Relaxed surfaces of ReW2C3 (P-6m2)

Miller indices refer to the conventional cell with roughly a = 2.9 Å, c = 8.4 Å. A slab's termination, or an adsorbate's site, needn't be the most stable one. Unless it was free, the lattice is the bulk crystal's, which may come from another functional.

A (10-10) slab (15 C, 5 Re and 10 W atoms), relaxed in r2SCAN with the first 12 atoms held:
30
Lattice="2.8997 0 0 0 8.4484 0 0 0 25.6221" pbc="T T F"
C 0 1.378 10.718
C 0 4.224 10.718
C 0 7.07 10.718
Re 0 0 12.392
W 0 2.811 12.392
W 0 5.638 12.392
C 1.45 1.378 13.23
C 1.45 4.224 13.23
C 1.45 7.07 13.23
Re 1.45 0 14.904
W 1.45 2.811 14.904
W 1.45 5.638 14.904
W 0 2.817 7.43
W 0 5.631 7.43
Re 0 0 7.548
C 1.45 1.398 8.164
C 1.45 4.224 8.2
C 1.45 7.05 8.164
Re 1.45 0 9.892
W 1.45 2.813 9.869
W 1.45 5.635 9.869
C 0 1.379 15.715
C 0 4.224 15.732
C 0 7.069 15.715
Re 0 0 17.388
W 0 2.807 17.449
W 0 5.641 17.449
C 1.45 1.355 18.089
C 1.45 4.224 18.072
C 1.45 7.093 18.089

A (10-11) slab (15 C, 5 Re and 10 W atoms), relaxed in r2SCAN with the first 12 atoms held:
30
Lattice="2.8997 0 0 1.4499 8.8137 0 0 0 26.3845" pbc="T T F"
C 2.9 3.095 10.982
Re 1.45 7.383 11.383
C 2.9 5.823 11.793
W 2.9 1.263 12.184
C 2.9 8.466 12.579
W 2.9 3.973 12.99
C 1.45 2.38 13.389
Re 2.9 6.667 13.791
C 1.45 5.107 14.2
W 1.45 0.548 14.591
C 1.45 7.75 14.986
W 1.45 3.257 15.397
W 2.9 2.53 7.489
C 1.45 1.04 7.867
W 2.9 5.343 8.234
C 1.45 3.772 8.544
Re 2.9 8.094 9.031
C 1.45 6.555 9.298
W 1.45 1.976 9.789
C 2.9 0.343 10.189
W 1.45 4.687 10.564
C 2.9 1.662 15.797
Re 1.45 5.979 16.154
C 2.9 4.409 16.558
W 1.45 8.659 17.046
C 2.9 7.002 17.378
W 2.9 2.523 17.829
C 1.45 1.022 18.022
Re 2.9 5.207 18.445
C 1.45 3.889 18.818

A (10-12) slab (15 C, 5 Re and 10 W atoms), relaxed in r2SCAN with the first 10 atoms held:
30
Lattice="2.8997 0 0 0 9.8286 0 0 0 24.8314" pbc="T T F"
C 0 1.92 10.983
W 1.45 3.563 10.986
C 1.45 8.019 11.687
W 0 9.678 11.7
C 0 4.366 12.437
Re 1.45 5.979 12.422
C 1.45 0.637 13.141
W 0 2.279 13.144
C 0 6.736 13.846
W 1.45 8.395 13.858
C 1.45 0.726 7.454
W 0 2.231 7.46
C 0 6.965 8.2
Re 1.45 8.5 8.205
C 1.45 3.222 8.782
W 0 4.838 8.809
W 1.45 1.127 9.551
C 0 9.271 9.56
C 1.45 5.632 10.268
Re 0 7.242 10.274
C 1.45 3.105 14.588
Re 0 4.721 14.573
W 1.45 1.02 15.276
C 0 9.193 15.281
C 1.45 5.42 16.015
W 0 7.118 16.069
Re 1.45 3.408 16.608
C 0 1.838 16.74
C 1.45 8.129 17.282
W 0 9.575 17.358

A (20-21) slab (27 C, 9 Re and 18 W atoms), relaxed in r2SCAN with the first 22 atoms held:
54
Lattice="2.8997 0 0 1.4499 17.0824 0 0 0 26.13" pbc="T T F"
C 2.9 3.686 10.89
W 1.45 10.768 11.096
C 2.9 6.501 11.308
W 1.45 13.564 11.512
C 2.9 9.228 11.713
Re 1.45 16.344 11.925
C 2.9 12.043 12.132
W 2.9 2.042 12.338
C 2.9 14.857 12.55
W 2.9 4.838 12.753
C 1.45 0.502 12.955
Re 2.9 7.618 13.167
C 1.45 3.317 13.374
W 2.9 10.398 13.58
C 1.45 6.132 13.792
W 2.9 13.195 13.995
C 1.45 8.859 14.197
Re 2.9 15.975 14.409
C 1.45 11.673 14.616
W 1.45 1.673 14.822
C 1.45 14.488 15.034
W 1.45 4.469 15.237
W 2.9 2.631 7.517
W 2.9 5.513 7.851
C 1.45 1.208 8.096
C 1.45 4.006 8.388
Re 2.9 8.314 8.371
W 2.9 11.124 8.671
C 1.45 6.828 8.758
W 2.9 13.919 9.084
C 1.45 9.61 9.198
Re 2.9 16.719 9.507
C 1.45 12.412 9.643
W 1.45 2.405 9.87
C 1.45 15.244 10
W 1.45 5.196 10.261
C 2.9 0.856 10.496
Re 1.45 7.98 10.688
C 2.9 0.139 15.412
Re 1.45 7.272 15.606
C 2.9 2.957 15.856
W 1.45 10.059 16.126
C 2.9 5.773 16.227
W 1.45 12.843 16.519
C 2.9 8.442 16.686
C 2.9 11.322 16.922
Re 1.45 15.613 16.869
W 2.9 1.285 17.333
C 2.9 14.168 17.365
W 2.9 4.059 17.756
C 2.9 16.863 17.753
Re 2.9 6.813 17.987
C 1.45 2.628 18.169
C 1.45 5.569 18.542

A (20-23) slab (27 C, 9 Re and 18 W atoms), relaxed in r2SCAN with the first 24 atoms held:
54
Lattice="2.8997 0 0 1.4499 18.5002 0 0 0 25.2665" pbc="T T F"
W 1.45 4.126 10.815
W 2.9 10.283 10.81
Re 1.45 16.455 10.813
C 2.9 2.495 11.004
C 1.45 8.634 10.992
C 2.9 14.855 11.016
W 2.9 0.522 11.957
Re 1.45 6.694 11.959
W 2.9 12.865 11.962
C 2.9 17.373 12.138
C 2.9 5.094 12.163
C 1.45 11.233 12.151
W 2.9 3.104 13.108
W 1.45 9.261 13.104
Re 2.9 15.432 13.106
C 1.45 1.472 13.297
C 2.9 7.612 13.285
C 1.45 13.832 13.309
Re 2.9 5.671 14.253
W 1.45 11.843 14.255
W 2.9 17.999 14.251
C 2.9 10.211 14.444
C 1.45 16.35 14.432
C 1.45 4.071 14.456
W 2.9 2.379 7.472
C 1.45 0.887 7.642
W 2.9 5.084 8.583
W 1.45 11.153 8.61
Re 2.9 17.446 8.615
C 1.45 3.493 8.694
C 2.9 9.627 8.781
C 1.45 15.921 8.789
W 1.45 13.891 9.649
W 1.45 1.532 9.681
Re 2.9 7.708 9.718
C 1.45 6.145 9.807
C 2.9 12.271 9.805
C 1.45 18.37 9.876
W 1.45 2.095 15.372
W 2.9 8.233 15.446
Re 1.45 14.449 15.36
C 2.9 0.458 15.569
C 1.45 6.527 15.589
C 2.9 12.841 15.555
Re 1.45 4.613 16.426
C 1.45 9.282 16.569
W 2.9 10.796 16.57
W 1.45 16.996 16.59
C 2.9 3.077 16.739
C 2.9 15.322 16.712
Re 2.9 13.388 17.528
W 2.9 1.078 17.592
C 1.45 12.034 17.728
C 2.9 18.138 17.684

A (10-13) slab (18 C, 6 Re and 12 W atoms), relaxed in r2SCAN with the first 12 atoms held:
36
Lattice="2.8997 0 0 1.4499 11.3196 0 0 0 24.447" pbc="T T F"
C 2.9 0.924 11.138
C 2.9 8.449 11.119
C 1.45 4.72 11.158
W 1.45 10.075 11.447
W 1.45 2.536 11.454
Re 2.9 6.305 11.451
C 2.9 3.048 13.032
C 1.45 6.777 12.993
C 2.9 10.572 13.013
W 2.9 0.865 13.328
Re 1.45 4.634 13.325
W 2.9 8.403 13.321
C 1.45 0.563 7.427
C 2.9 4.38 7.423
C 1.45 8.111 7.483
W 2.9 2.047 7.716
W 1.45 5.818 7.718
Re 2.9 9.596 7.771
C 1.45 2.592 9.272
C 2.9 6.389 9.308
C 1.45 10.104 9.255
W 1.45 0.433 9.549
W 2.9 4.205 9.558
Re 1.45 7.962 9.573
C 1.45 1.386 14.903
C 2.9 5.097 14.887
C 1.45 8.893 14.909
Re 2.9 2.97 15.202
W 1.45 6.741 15.205
W 2.9 10.523 15.201
C 1.45 3.426 16.734
C 2.9 7.205 16.765
C 1.45 11.038 16.778
Re 1.45 1.299 16.95
W 2.9 5.067 17.001
W 1.45 8.836 17.013

A (11-20) slab (24 C, 8 Re and 16 W atoms), relaxed in r2SCAN:
48
Lattice="5.0225 0 0 0 8.4484 0 0 0 24.8891" pbc="T T F"
C 1.581 1.369 7.497
W 0.1 2.8 7.468
C 1.548 4.224 7.496
W 0.1 5.649 7.468
C 1.581 7.08 7.497
Re 0.104 0 7.562
Re 2.54 0 8.81
C 4.172 1.382 8.844
W 2.52 2.808 8.779
C 4.175 4.224 8.802
W 2.52 5.641 8.779
C 4.172 7.067 8.844
Re 5.007 0 10.3
C 1.675 1.371 10.274
W 5.019 2.816 10.269
C 1.68 4.224 10.261
W 5.019 5.633 10.269
C 1.675 7.078 10.274
Re 2.513 0 11.71
C 4.187 1.375 11.737
W 2.517 2.813 11.705
C 4.186 4.224 11.725
W 2.517 5.636 11.705
C 4.187 7.074 11.737
Re 0.002 0 13.179
C 1.676 1.375 13.152
W 0.005 2.813 13.184
C 1.675 4.224 13.164
W 0.005 5.636 13.184
C 1.676 7.074 13.152
Re 2.496 0 14.59
C 4.186 1.371 14.615
W 2.508 2.816 14.62
C 4.191 4.224 14.628
W 2.508 5.633 14.62
C 4.186 7.078 14.615
C 1.661 1.382 16.045
C 1.661 7.067 16.045
Re 0.029 0 16.079
W 0.009 2.808 16.11
C 1.664 4.224 16.087
W 0.009 5.641 16.11
Re 2.615 0 17.328
C 4.092 1.369 17.392
W 2.611 2.8 17.421
C 4.059 4.224 17.393
W 2.611 5.649 17.421
C 4.092 7.08 17.392

A (21-30) slab (33 C, 11 Re and 22 W atoms), relaxed in r2SCAN with the first 24 atoms held:
66
Lattice="7.672 0 0 0 8.4484 0 0 0 24.548" pbc="T T F"
C 1.096 1.378 10.534
C 1.096 4.224 10.534
C 1.096 7.07 10.534
Re 4.384 0 11.167
W 4.384 2.811 11.167
W 4.384 5.638 11.167
C 6.028 1.378 11.483
C 6.028 4.224 11.483
C 6.028 7.07 11.483
Re 1.644 0 12.116
W 1.644 2.811 12.116
W 1.644 5.638 12.116
C 3.288 1.378 12.432
C 3.288 4.224 12.432
C 3.288 7.07 12.432
Re 6.576 0 13.065
W 6.576 2.811 13.065
W 6.576 5.638 13.065
C 0.548 1.378 13.381
C 0.548 4.224 13.381
C 0.548 7.07 13.381
Re 3.836 0 14.014
W 3.836 2.811 14.014
W 3.836 5.638 14.014
W 0.044 2.804 7.464
W 0.044 5.644 7.464
Re 0.03 0 7.571
C 1.495 1.366 7.795
C 1.472 4.224 7.792
C 1.495 7.082 7.795
W 4.981 2.793 8.398
W 4.981 5.655 8.398
Re 4.992 0 8.484
C 6.545 1.403 8.635
C 6.55 4.224 8.611
C 6.545 7.045 8.635
W 2.19 2.81 9.22
W 2.19 5.638 9.22
Re 2.214 0 9.267
C 3.83 1.382 9.574
C 3.847 4.224 9.559
C 3.83 7.067 9.574
Re 7.115 0 10.245
W 7.119 2.817 10.218
W 7.119 5.632 10.218
C 5.482 1.378 14.306
C 5.48 4.224 14.327
C 5.482 7.071 14.306
Re 1.101 0 14.962
W 1.09 2.81 15.006
W 1.09 5.639 15.006
C 2.734 1.382 15.272
C 2.739 4.224 15.295
C 2.734 7.066 15.272
Re 6.096 0 15.874
W 6.08 2.81 15.933
W 6.08 5.638 15.933
C 7.643 1.352 16.091
C 7.632 4.224 16.083
C 7.643 7.096 16.091
Re 3.441 0 16.714
W 3.427 2.79 16.795
W 3.427 5.659 16.795
C 4.877 1.37 17.002
C 4.849 4.224 16.991
C 4.877 7.078 17.002

A (11-22) slab (24 C, 8 Re and 16 W atoms), relaxed in r2SCAN:
48
Lattice="5.0225 0 0 0 8.9322 0 0 0 26.187" pbc="T T F"
C 1.503 1.002 7.555
W 0.15 2.476 7.935
C 1.539 3.908 8.4
Re 2.481 8.539 8.43
C 4.183 0.75 8.812
W 0.104 5.279 8.805
W 2.537 2.21 9.177
C 1.653 6.754 9.213
C 4.182 3.536 9.625
Re 0.032 7.964 9.743
W 2.514 4.872 10.075
C 1.678 0.334 10.159
W 5.013 1.709 10.582
C 4.175 6.219 10.571
C 1.7 3.067 11.024
Re 2.515 7.504 11.056
W 0.003 4.388 11.476
C 4.188 8.818 11.513
W 2.524 1.249 11.952
C 1.672 5.748 11.951
C 4.197 2.583 12.408
Re 5.016 7.046 12.413
W 2.522 3.927 12.845
C 1.675 8.346 12.866
W 0.011 0.769 13.342
C 4.186 5.282 13.321
C 1.685 2.113 13.779
Re 2.505 6.583 13.774
W 0.013 3.447 14.235
C 4.183 7.88 14.236
W 2.514 0.308 14.711
C 1.677 4.81 14.674
Re 0.003 6.124 15.131
C 4.211 1.629 15.163
W 2.502 2.987 15.605
C 1.664 7.409 15.616
C 4.189 4.362 16.028
W 0.003 8.756 16.112
Re 2.544 5.665 16.444
C 1.671 1.16 16.562
W 0.026 2.486 17.01
C 4.165 6.874 16.974
C 1.671 3.946 17.375
W 2.615 8.349 17.382
C 4.05 0.788 17.787
Re 4.992 5.089 17.757
W 2.662 2.22 18.252
C 4.014 3.694 18.632
